Relaxed surfaces of Y2Pt3Cu (R-3m)

Miller indices refer to the conventional cell with roughly a = 5.5 Å, c = 12.4 Å. A slab's termination, or an adsorbate's site, needn't be the most stable one. Unless it was free, the lattice is the bulk crystal's, which may come from another functional.

A (20-25) slab (10 Cu, 30 Pt and 20 Y atoms), relaxed in RPBE:
60
Lattice="5.5546 0 0 0 23.2951 0 0 0 24.0237" pbc="T T F"
Cu 0 0.141 7.683
Y 0 5.232 8.11
Y 2.777 16.963 8.151
Pt 0 8.18 8.661
Pt 1.4 2.176 8.782
Pt 4.154 2.176 8.782
Pt 1.384 13.9 8.806
Pt 4.171 13.9 8.806
Pt 2.777 19.897 8.766
Y 2.777 22.704 8.826
Y 0 10.973 8.944
Cu 2.777 4.264 9.316
Y 2.777 8.79 9.335
Cu 0 16.015 9.302
Y 0 20.549 9.475
Pt 2.777 11.786 9.892
Pt 0 0.169 10.198
Pt 1.397 6.261 10.342
Pt 4.158 6.261 10.342
Pt 1.383 17.983 10.407
Pt 4.172 17.983 10.407
Y 0 3.419 10.915
Y 2.777 15.107 10.894
Cu 0 8.297 11.264
Y 0 13.151 11.29
Y 2.777 1.444 11.394
Cu 2.777 20.017 11.402
Pt 1.387 10.417 11.853
Pt 4.168 10.417 11.853
Pt 2.777 4.597 12.012
Pt 0 16.244 12.012
Pt 1.387 22.072 12.171
Pt 4.168 22.072 12.171
Y 2.777 7.75 12.63
Cu 2.777 12.472 12.622
Y 0 19.337 12.734
Cu 0 0.896 12.759
Y 0 5.774 13.109
Y 2.777 17.381 13.13
Pt 1.383 14.506 13.616
Pt 4.172 14.506 13.616
Pt 1.397 2.932 13.682
Pt 4.158 2.932 13.682
Pt 0 9.024 13.826
Pt 2.777 20.703 14.132
Y 0 11.94 14.548
Y 2.777 0.403 14.688
Cu 2.777 4.929 14.707
Cu 0 16.474 14.722
Y 0 21.515 15.079
Pt 1.4 7.018 15.241
Pt 4.154 7.018 15.241
Y 2.777 9.785 15.198
Pt 1.384 18.589 15.218
Pt 4.171 18.589 15.218
Pt 2.777 12.591 15.257
Pt 0 1.014 15.363
Y 0 3.962 15.914
Y 2.777 15.526 15.873
Cu 0 9.052 16.34

A (20-25) slab with O added as an adsorbate (20 Cu, 1 O, 60 Pt and 40 Y atoms), relaxed in RPBE with the first 66 atoms held:
121
Lattice="11.1091 0 0 0 23.2951 0 0 0 24.0237" pbc="T T F"
Cu 0 0.141 6.433
Cu 5.555 0.141 6.433
Y 0 5.232 6.86
Y 5.555 5.232 6.86
Y 2.777 16.963 6.901
Y 8.332 16.963 6.901
Pt 0 8.18 7.411
Pt 5.555 8.18 7.411
Pt 1.4 2.176 7.532
Pt 4.154 2.176 7.532
Pt 6.955 2.176 7.532
Pt 9.709 2.176 7.532
Pt 2.777 19.897 7.516
Pt 8.332 19.897 7.516
Pt 1.384 13.9 7.556
Pt 4.171 13.9 7.556
Pt 6.938 13.9 7.556
Pt 9.725 13.9 7.556
Y 2.777 22.704 7.576
Y 8.332 22.704 7.576
Y 0 10.973 7.694
Y 5.555 10.973 7.694
Cu 2.777 4.264 8.066
Cu 8.332 4.264 8.066
Y 2.777 8.79 8.085
Y 8.332 8.79 8.085
Cu 0 16.015 8.052
Cu 5.555 16.015 8.052
Y 0 20.549 8.225
Y 5.555 20.549 8.225
Pt 2.777 11.786 8.642
Pt 8.332 11.786 8.642
Pt 0 0.169 8.948
Pt 5.555 0.169 8.948
Pt 1.397 6.261 9.092
Pt 4.158 6.261 9.092
Pt 6.952 6.261 9.092
Pt 9.712 6.261 9.092
Pt 1.383 17.983 9.157
Pt 4.172 17.983 9.157
Pt 6.937 17.983 9.157
Pt 9.727 17.983 9.157
Y 2.777 15.107 9.644
Y 8.332 15.107 9.644
Y 0 3.419 9.665
Y 5.555 3.419 9.665
Cu 0 8.297 10.014
Cu 5.555 8.297 10.014
Y 0 13.151 10.04
Y 5.555 13.151 10.04
Y 2.777 1.444 10.144
Y 8.332 1.444 10.144
Cu 2.777 20.017 10.152
Cu 8.332 20.017 10.152
Pt 1.387 10.417 10.603
Pt 4.168 10.417 10.603
Pt 6.941 10.417 10.603
Pt 9.722 10.417 10.603
Pt 2.777 4.597 10.762
Pt 8.332 4.597 10.762
Pt 0 16.244 10.762
Pt 5.555 16.244 10.762
Pt 1.387 22.072 10.921
Pt 4.168 22.072 10.921
Pt 6.941 22.072 10.921
Pt 9.722 22.072 10.921
Y 8.332 7.748 11.369
Y 2.777 7.789 11.379
Cu 2.777 12.46 11.377
Cu 8.332 12.457 11.372
Cu 5.561 0.902 11.566
Cu 11.102 0.902 11.566
Y 5.609 19.471 11.681
Y 11.055 19.471 11.681
Y 0.029 5.809 11.81
Y 5.525 5.809 11.81
Y 2.777 17.391 11.841
Y 8.332 17.398 11.855
Pt 1.386 14.481 12.35
Pt 4.168 14.481 12.35
Pt 6.944 14.476 12.347
Pt 9.72 14.476 12.347
Pt 6.965 2.946 12.388
Pt 9.699 2.946 12.388
Pt 1.346 3.032 12.468
Pt 4.209 3.032 12.468
Pt 0.003 9.023 12.575
Pt 5.552 9.023 12.575
Pt 2.777 20.278 12.658
Pt 8.332 20.433 12.758
Y 0.006 11.934 13.293
Y 5.549 11.934 13.293
Y 8.332 0.175 13.379
Cu 8.332 4.962 13.396
Cu 5.563 16.364 13.489
Cu 11.1 16.364 13.489
Cu 2.777 4.906 13.598
Y 0.917 22.124 13.85
Y 4.637 22.124 13.85
Y 8.332 9.797 13.94
Pt 1.399 7.024 14.001
Pt 4.155 7.024 14.001
Pt 6.953 7.023 13.993
Pt 9.71 7.023 13.993
Y 2.777 9.785 13.989
Pt 2.777 12.587 14.017
Pt 8.332 12.59 14.009
Pt 1.372 18.395 14.061
Pt 4.183 18.395 14.061
Pt 6.945 18.408 14.063
Pt 9.719 18.408 14.063
Pt 5.683 1.377 14.231
Pt 10.981 1.377 14.231
Y 2.777 15.604 14.617
Y 8.332 15.617 14.613
Y 2.777 1.701 14.667
Y 5.68 4.277 14.714
Y 10.984 4.277 14.714
O 2.777 22.861 14.654
Cu 5.567 9.058 15.094
Cu 11.097 9.058 15.094

A (20-25) slab (20 Cu, 60 Pt and 40 Y atoms), relaxed in RPBE with the first 66 atoms held:
120
Lattice="11.1091 0 0 0 23.2951 0 0 0 24.0237" pbc="T T F"
Cu 0 0.141 6.433
Cu 5.555 0.141 6.433
Y 0 5.232 6.86
Y 5.555 5.232 6.86
Y 2.777 16.963 6.901
Y 8.332 16.963 6.901
Pt 0 8.18 7.411
Pt 5.555 8.18 7.411
Pt 1.4 2.176 7.532
Pt 4.154 2.176 7.532
Pt 6.955 2.176 7.532
Pt 9.709 2.176 7.532
Pt 2.777 19.897 7.516
Pt 8.332 19.897 7.516
Pt 1.384 13.9 7.556
Pt 4.171 13.9 7.556
Pt 6.938 13.9 7.556
Pt 9.725 13.9 7.556
Y 2.777 22.704 7.576
Y 8.332 22.704 7.576
Y 0 10.973 7.694
Y 5.555 10.973 7.694
Cu 2.777 4.264 8.066
Cu 8.332 4.264 8.066
Y 2.777 8.79 8.085
Y 8.332 8.79 8.085
Cu 0 16.015 8.052
Cu 5.555 16.015 8.052
Y 0 20.549 8.225
Y 5.555 20.549 8.225
Pt 2.777 11.786 8.642
Pt 8.332 11.786 8.642
Pt 0 0.169 8.948
Pt 5.555 0.169 8.948
Pt 1.397 6.261 9.092
Pt 4.158 6.261 9.092
Pt 6.952 6.261 9.092
Pt 9.712 6.261 9.092
Pt 1.383 17.983 9.157
Pt 4.172 17.983 9.157
Pt 6.937 17.983 9.157
Pt 9.727 17.983 9.157
Y 2.777 15.107 9.644
Y 8.332 15.107 9.644
Y 0 3.419 9.665
Y 5.555 3.419 9.665
Cu 0 8.297 10.014
Cu 5.555 8.297 10.014
Y 0 13.151 10.04
Y 5.555 13.151 10.04
Y 2.777 1.444 10.144
Y 8.332 1.444 10.144
Cu 2.777 20.017 10.152
Cu 8.332 20.017 10.152
Pt 1.387 10.417 10.603
Pt 4.168 10.417 10.603
Pt 6.941 10.417 10.603
Pt 9.722 10.417 10.603
Pt 2.777 4.597 10.762
Pt 8.332 4.597 10.762
Pt 0 16.244 10.762
Pt 5.555 16.244 10.762
Pt 1.387 22.072 10.921
Pt 4.168 22.072 10.921
Pt 6.941 22.072 10.921
Pt 9.722 22.072 10.921
Y 2.777 7.754 11.385
Y 8.332 7.754 11.385
Cu 2.778 12.47 11.374
Cu 8.331 12.47 11.374
Cu 0 0.896 11.51
Cu 5.555 0.896 11.51
Y 0 19.336 11.488
Y 5.555 19.337 11.487
Y 0 5.775 11.857
Y 5.555 5.775 11.858
Y 2.778 17.38 11.88
Y 8.332 17.38 11.88
Pt 1.397 2.933 12.433
Pt 4.158 2.932 12.432
Pt 6.951 2.932 12.432
Pt 9.712 2.933 12.433
Pt 1.382 14.504 12.368
Pt 4.172 14.505 12.369
Pt 6.937 14.505 12.369
Pt 9.727 14.504 12.368
Pt 0 9.023 12.577
Pt 5.555 9.023 12.577
Pt 2.778 20.701 12.881
Pt 8.331 20.701 12.881
Y 0 11.938 13.299
Y 5.555 11.935 13.298
Y 2.778 0.401 13.439
Y 8.331 0.401 13.439
Cu 2.778 4.928 13.458
Cu 8.331 4.928 13.458
Cu 0 16.475 13.471
Cu 5.555 16.476 13.469
Y 0 21.516 13.829
Y 5.555 21.512 13.832
Pt 1.4 7.015 13.993
Pt 4.155 7.016 13.995
Pt 6.955 7.016 13.995
Pt 9.709 7.015 13.993
Y 2.777 9.778 13.973
Y 8.332 9.778 13.973
Pt 2.778 12.59 14.009
Pt 8.331 12.59 14.009
Pt 1.384 18.589 13.965
Pt 4.171 18.589 13.967
Pt 6.938 18.589 13.967
Pt 9.725 18.589 13.965
Pt 0 1.017 14.115
Pt 5.555 1.014 14.114
Y 2.778 15.531 14.623
Y 8.331 15.531 14.623
Y 0 3.973 14.664
Y 5.555 3.965 14.664
Cu 0 9.047 15.091
Cu 5.555 9.046 15.092

A (20-25) slab with CO added as an adsorbate (1 C, 20 Cu, 1 O, 60 Pt and 40 Y atoms), relaxed in RPBE with the first 66 atoms held:
122
Lattice="11.1091 0 0 0 23.2951 0 0 0 24.0237" pbc="T T F"
Cu 0 0.141 6.433
Cu 5.555 0.141 6.433
Y 0 5.232 6.86
Y 5.555 5.232 6.86
Y 2.777 16.963 6.901
Y 8.332 16.963 6.901
Pt 0 8.18 7.411
Pt 5.555 8.18 7.411
Pt 1.4 2.176 7.532
Pt 4.154 2.176 7.532
Pt 6.955 2.176 7.532
Pt 9.709 2.176 7.532
Pt 2.777 19.897 7.516
Pt 8.332 19.897 7.516
Pt 1.384 13.9 7.556
Pt 4.171 13.9 7.556
Pt 6.938 13.9 7.556
Pt 9.725 13.9 7.556
Y 2.777 22.704 7.576
Y 8.332 22.704 7.576
Y 0 10.973 7.694
Y 5.555 10.973 7.694
Cu 2.777 4.264 8.066
Cu 8.332 4.264 8.066
Y 2.777 8.79 8.085
Y 8.332 8.79 8.085
Cu 0 16.015 8.052
Cu 5.555 16.015 8.052
Y 0 20.549 8.225
Y 5.555 20.549 8.225
Pt 2.777 11.786 8.642
Pt 8.332 11.786 8.642
Pt 0 0.169 8.948
Pt 5.555 0.169 8.948
Pt 1.397 6.261 9.092
Pt 4.158 6.261 9.092
Pt 6.952 6.261 9.092
Pt 9.712 6.261 9.092
Pt 1.383 17.983 9.157
Pt 4.172 17.983 9.157
Pt 6.937 17.983 9.157
Pt 9.727 17.983 9.157
Y 2.777 15.107 9.644
Y 8.332 15.107 9.644
Y 0 3.419 9.665
Y 5.555 3.419 9.665
Cu 0 8.297 10.014
Cu 5.555 8.297 10.014
Y 0 13.151 10.04
Y 5.555 13.151 10.04
Y 2.777 1.444 10.144
Y 8.332 1.444 10.144
Cu 2.777 20.017 10.152
Cu 8.332 20.017 10.152
Pt 1.387 10.417 10.603
Pt 4.168 10.417 10.603
Pt 6.941 10.417 10.603
Pt 9.722 10.417 10.603
Pt 2.777 4.597 10.762
Pt 8.332 4.597 10.762
Pt 0 16.244 10.762
Pt 5.555 16.244 10.762
Pt 1.387 22.072 10.921
Pt 4.168 22.072 10.921
Pt 6.941 22.072 10.921
Pt 9.722 22.072 10.921
Y 2.785 7.75 11.376
Y 8.321 7.765 11.383
Cu 2.779 12.472 11.378
Cu 8.332 12.47 11.374
Cu 5.555 0.894 11.505
Y 0.008 19.296 11.452
Y 5.562 19.339 11.487
Cu 0 0.856 11.598
Y 11.103 5.796 11.801
Y 5.558 5.771 11.876
Y 2.79 17.378 11.879
Y 8.335 17.377 11.889
Pt 4.151 2.92 12.427
Pt 6.96 2.921 12.429
Pt 1.377 14.507 12.37
Pt 4.167 14.513 12.373
Pt 6.931 14.503 12.367
Pt 9.724 14.508 12.368
Pt 1.391 2.936 12.471
Pt 9.719 2.938 12.473
Pt 0 9.021 12.58
Pt 5.556 9.041 12.574
Pt 2.786 20.707 12.887
Pt 8.312 20.719 12.891
Y 5.554 11.947 13.306
Y 11.102 11.949 13.304
Y 2.847 0.393 13.398
Y 8.263 0.396 13.403
Cu 2.821 4.933 13.45
Cu 8.288 4.938 13.45
Cu 5.559 16.475 13.478
Cu 11.098 16.489 13.466
Y 0 21.546 13.674
Y 2.767 9.799 13.929
Pt 9.754 18.643 13.941
Y 5.557 21.462 13.895
Pt 1.384 6.968 13.993
Pt 9.718 6.979 13.999
Pt 4.135 7.069 13.975
Pt 6.964 7.069 13.984
Y 8.337 9.787 13.975
Pt 2.772 12.599 14.014
Pt 8.329 12.595 14.012
Pt 1.397 18.591 13.954
Pt 4.184 18.594 13.972
Pt 6.958 18.58 13.976
Pt 5.555 0.984 14.119
Pt 0.001 1.201 14.22
Y 2.768 15.543 14.624
Y 8.321 15.507 14.626
Y 5.553 3.891 14.662
Y 0.001 4.232 14.671
Cu 0.005 9.017 15.093
Cu 5.544 9.088 15.09
C 0.002 0.532 15.962
O 0.003 0.161 17.081

A (20-25) slab with CO added as an adsorbate (1 C, 20 Cu, 1 O, 60 Pt and 40 Y atoms), relaxed in RPBE with the first 66 atoms held:
122
Lattice="11.1091 0 0 0 23.2951 0 0 0 24.0237" pbc="T T F"
Cu 0 0.141 6.433
Cu 5.555 0.141 6.433
Y 0 5.232 6.86
Y 5.555 5.232 6.86
Y 2.777 16.963 6.901
Y 8.332 16.963 6.901
Pt 0 8.18 7.411
Pt 5.555 8.18 7.411
Pt 1.4 2.176 7.532
Pt 4.154 2.176 7.532
Pt 6.955 2.176 7.532
Pt 9.709 2.176 7.532
Pt 2.777 19.897 7.516
Pt 8.332 19.897 7.516
Pt 1.384 13.9 7.556
Pt 4.171 13.9 7.556
Pt 6.938 13.9 7.556
Pt 9.725 13.9 7.556
Y 2.777 22.704 7.576
Y 8.332 22.704 7.576
Y 0 10.973 7.694
Y 5.555 10.973 7.694
Cu 2.777 4.264 8.066
Cu 8.332 4.264 8.066
Y 2.777 8.79 8.085
Y 8.332 8.79 8.085
Cu 0 16.015 8.052
Cu 5.555 16.015 8.052
Y 0 20.549 8.225
Y 5.555 20.549 8.225
Pt 2.777 11.786 8.642
Pt 8.332 11.786 8.642
Pt 0 0.169 8.948
Pt 5.555 0.169 8.948
Pt 1.397 6.261 9.092
Pt 4.158 6.261 9.092
Pt 6.952 6.261 9.092
Pt 9.712 6.261 9.092
Pt 1.383 17.983 9.157
Pt 4.172 17.983 9.157
Pt 6.937 17.983 9.157
Pt 9.727 17.983 9.157
Y 2.777 15.107 9.644
Y 8.332 15.107 9.644
Y 0 3.419 9.665
Y 5.555 3.419 9.665
Cu 0 8.297 10.014
Cu 5.555 8.297 10.014
Y 0 13.151 10.04
Y 5.555 13.151 10.04
Y 2.777 1.444 10.144
Y 8.332 1.444 10.144
Cu 2.777 20.017 10.152
Cu 8.332 20.017 10.152
Pt 1.387 10.417 10.603
Pt 4.168 10.417 10.603
Pt 6.941 10.417 10.603
Pt 9.722 10.417 10.603
Pt 2.777 4.597 10.762
Pt 8.332 4.597 10.762
Pt 0 16.244 10.762
Pt 5.555 16.244 10.762
Pt 1.387 22.072 10.921
Pt 4.168 22.072 10.921
Pt 6.941 22.072 10.921
Pt 9.722 22.072 10.921
Y 2.777 7.68 11.336
Cu 8.332 12.475 11.35
Y 8.332 7.814 11.431
Cu 5.557 0.895 11.513
Cu 11.106 0.895 11.513
Cu 2.777 12.419 11.488
Y 5.573 19.342 11.48
Y 11.091 19.342 11.48
Y 2.777 17.41 11.819
Y 5.578 5.775 11.852
Y 11.085 5.775 11.852
Y 8.332 17.365 11.91
Pt 1.396 2.932 12.429
Pt 4.159 2.932 12.429
Pt 6.95 2.933 12.435
Pt 9.713 2.933 12.435
Pt 1.389 14.506 12.404
Pt 4.166 14.506 12.404
Pt 6.93 14.493 12.36
Pt 9.734 14.493 12.36
Pt 5.584 9.015 12.576
Pt 11.079 9.015 12.576
Pt 2.777 20.679 12.871
Pt 8.332 20.737 12.89
Y 5.651 11.911 13.265
Y 11.013 11.911 13.265
Y 2.777 0.415 13.439
Y 8.332 0.411 13.451
Cu 2.777 4.922 13.455
Cu 8.332 4.919 13.467
Cu 5.601 16.478 13.467
Cu 11.062 16.478 13.467
Y 2.777 9.837 13.692
Y 0.004 21.524 13.824
Y 5.55 21.524 13.824
Pt 1.411 7.023 13.955
Pt 4.143 7.023 13.955
Pt 6.947 6.996 14.019
Pt 9.716 6.996 14.019
Pt 8.332 12.533 13.993
Pt 1.395 18.543 13.971
Pt 4.159 18.543 13.971
Pt 6.924 18.644 13.953
Pt 9.739 18.644 13.953
Pt 0.005 1.022 14.118
Pt 5.55 1.022 14.118
Pt 2.777 12.781 14.128
Y 8.332 9.694 14.237
Y 8.332 15.404 14.625
Y 2.777 15.807 14.632
Y 5.557 3.981 14.664
Y 11.106 3.981 14.664
Cu 0.062 9.032 15.087
Cu 5.492 9.032 15.087
C 2.777 12.166 15.891
O 2.777 11.882 17.032
